Relaxed point defects in SiGe (Pnma)

Each is one defect in a periodic cell, named by the atoms that it adds and removes. Nearby atoms may have rearranged, and its site needn't be the most stable one. Unless it was free, the lattice is the bulk crystal's, which may come from another functional.

One interstitial Si atom (Ge24Si25, charge -1, atomic moments summing to 0.4 μB), loosely relaxed in r2SCAN:
49
Lattice="6.4619 3.9041 6.766 6.4619 -3.9041 -6.766 0 7.8081 -6.766" pbc="T T T"
Ge 5.993 4.886 -10.696
Ge 6.942 2.965 -9.542
Ge 3.696 2.864 -7.355
Ge 3.716 6.784 -7.378
Ge 10.106 6.8 -7.357
Si 6.117 -0.958 -7.261
Si 6.1 2.932 -7.298
Si 6.118 6.866 -7.284
Si 6.836 -2.974 -6.184
Si 6.861 0.999 -6.188
Ge 2.82 4.829 -6.219
Si 6.851 4.885 -6.204
Ge 9.26 4.867 -6.159
Ge 9.27 0.983 -6.116
Si 2.383 7.677 -5.432
Ge 6.036 4.911 -3.956
Si 3.634 5.011 -3.989
Si 3.611 1.046 -3.89
Ge 6.02 1.01 -3.938
Si 10.099 0.999 -3.878
Si 10.097 4.907 -3.917
Ge 12.521 4.923 -3.949
Si 3.651 8.817 -3.864
Ge 6.056 8.81 -3.948
Si 10.052 8.772 -3.917
Si 2.856 -0.95 -2.86
Si 2.912 3.096 -2.92
Ge 6.888 -0.954 -2.795
Si 9.303 -0.949 -2.84
Ge 0.489 2.978 -2.762
Ge 6.92 2.955 -2.779
Si 9.34 2.959 -2.819
Si 9.318 6.835 -2.824
Si 2.899 6.875 -2.761
Ge 6.908 6.851 -2.772
Ge 2.3 1.13 -0.979
Ge 10.161 2.923 -0.562
Ge 3.723 3.048 -0.643
Si 6.111 2.954 -0.524
Ge 3.695 6.811 -0.515
Si 6.106 6.848 -0.506
Si 6.05 10.724 -0.536
Si 6.866 1.007 0.565
Ge 9.279 0.96 0.583
Si 6.87 4.902 0.569
Ge 9.278 4.863 0.616
Si 6.874 8.81 0.561
Ge 6.058 4.923 2.825
Ge 6.918 2.968 3.995

One interstitial Si atom (Ge24Si25, charge -3, atomic moments summing to 0.4 μB), loosely relaxed in r2SCAN:
49
Lattice="6.4619 3.9041 6.766 6.4619 -3.9041 -6.766 0 7.8081 -6.766" pbc="T T T"
Ge 6.055 4.937 -10.737
Ge 6.896 2.966 -9.567
Ge 3.622 3.009 -7.395
Si 6.16 6.909 -7.355
Si 6.045 -0.904 -7.285
Si 6.033 2.986 -7.323
Ge 10.155 6.859 -7.314
Si 6.98 -2.812 -6.199
Si 6.799 1.067 -6.204
Si 6.798 4.932 -6.234
Ge 9.217 4.894 -6.193
Ge 9.183 0.917 -6.109
Ge 2.734 4.849 -6.08
Ge 2.472 7.312 -5.777
Si 3.501 1.025 -4.076
Ge 5.94 1.019 -3.988
Ge 5.971 4.915 -3.973
Ge 12.437 4.924 -3.967
Ge 5.957 8.847 -4.014
Si 3.531 8.866 -3.981
Si 10.045 1.062 -3.889
Si 10.011 4.938 -3.919
Si 10.094 8.839 -3.918
Si 3.558 4.851 -3.842
Si 2.819 -0.913 -2.945
Si 2.817 2.912 -2.858
Si 9.246 6.912 -2.869
Ge 6.956 -0.904 -2.835
Si 9.357 -0.898 -2.798
Ge 0.412 2.983 -2.77
Ge 6.904 2.959 -2.84
Si 9.297 2.976 -2.843
Si 2.848 6.868 -2.821
Ge 6.819 6.896 -2.802
Ge 3.899 -0.261 -0.928
Ge 3.9 2.18 -0.892
Si 6.123 2.931 -0.58
Ge 10.103 2.978 -0.604
Ge 3.569 6.781 -0.546
Si 5.973 6.863 -0.537
Si 6.121 10.795 -0.48
Si 6.925 1.021 0.545
Si 6.772 4.923 0.527
Ge 9.186 4.944 0.464
Ge 9.32 1.02 0.595
Si 6.815 8.762 0.564
Si 2.524 2.389 0.98
Ge 5.996 4.929 2.81
Ge 6.868 2.957 3.989

One interstitial Ge atom (Ge49Si48, charge +2), relaxed in r2SCAN:
97
Lattice="0 11.7122 -6.766 0 11.7122 6.766 12.9238 0 -6.766" pbc="T T T"
Ge 12.487 8.791 -10.742
Si 10.077 12.665 -10.698
Ge 12.483 12.663 -10.74
Ge 6.893 10.732 -9.565
Si 9.302 10.725 -9.614
Si 9.282 14.57 -9.573
Ge 10.075 6.824 -7.47
Si 12.572 6.825 -7.371
Ge 10.137 10.757 -7.367
Si 12.542 2.904 -7.322
Ge 3.677 10.73 -7.339
Si 6.089 10.737 -7.308
Si 12.542 10.75 -7.323
Si 6.073 14.634 -7.305
Ge 10.133 14.625 -7.339
Si 12.539 14.626 -7.277
Ge 10.133 18.538 -7.323
Si 12.539 18.538 -7.286
Ge 9.244 4.842 -6.206
Si 6.825 4.879 -6.223
Ge 2.803 8.779 -6.181
Si 6.823 8.775 -6.224
Ge 9.243 8.811 -6.208
Si 0.394 12.687 -6.213
Ge 2.803 12.68 -6.176
Si 6.84 12.686 -6.222
Ge 9.248 12.684 -6.175
Si 6.838 16.583 -6.227
Ge 9.249 16.576 -6.191
Ge 9.249 20.501 -6.191
Ge 11.261 6.838 -5.063
Ge 6.028 4.869 -3.967
Ge 6.028 8.784 -3.967
Ge 6.028 12.689 -3.97
Ge 12.484 12.705 -3.975
Ge 6.023 16.576 -3.974
Ge 12.487 16.576 -3.976
Ge 6.021 20.503 -3.975
Si 10.043 4.814 -3.886
Ge 12.54 4.781 -3.921
Si 3.615 4.87 -3.927
Si 3.615 8.784 -3.927
Si 10.041 8.843 -3.885
Ge 12.542 8.877 -3.917
Si 3.619 12.678 -3.926
Si 10.078 12.703 -3.932
Si 3.611 16.581 -3.928
Si 10.078 16.572 -3.945
Si 10.079 20.507 -3.946
Si 9.268 18.54 -2.954
Ge 0.459 6.828 -2.869
Si 2.854 2.923 -2.841
Ge 6.875 2.916 -2.795
Si 2.87 6.827 -2.845
Ge 6.875 6.827 -2.801
Si 9.295 6.827 -2.799
Ge 0.445 10.727 -2.805
Si 2.854 10.732 -2.842
Ge 6.874 10.739 -2.795
Si 9.281 10.8 -2.806
Si 2.881 14.627 -2.833
Ge 6.893 14.635 -2.797
Si 9.302 14.642 -2.848
Ge 0.458 18.539 -2.764
Si 2.875 18.539 -2.845
Ge 6.865 18.54 -2.815
Ge 0.477 14.543 -2.739
Ge 3.66 2.913 -0.587
Ge 3.667 6.824 -0.587
Ge 3.659 10.737 -0.586
Ge 10.133 10.74 -0.572
Ge 3.676 14.634 -0.574
Ge 10.136 14.609 -0.601
Ge 3.663 18.538 -0.58
Si 6.082 18.538 -0.55
Si 6.085 6.827 -0.535
Si 6.072 10.733 -0.538
Si 12.539 10.74 -0.509
Si 6.088 14.63 -0.541
Si 0.396 4.846 0.525
Si 0.395 8.807 0.525
Si 6.838 8.784 0.539
Si 6.841 12.681 0.544
Si 0.392 16.584 0.543
Si 0.392 20.493 0.543
Ge 2.813 4.873 0.583
Ge 2.813 8.776 0.583
Si 0.394 12.679 0.552
Ge 2.803 12.684 0.59
Ge 9.249 12.682 0.591
Ge 2.803 16.584 0.586
Si 3.61 8.784 2.839
Si 3.619 12.689 2.84
Ge 6.028 12.679 2.796
Si 2.882 10.74 3.933
Ge 0.478 10.828 4.029
Ge 0.445 14.641 3.963
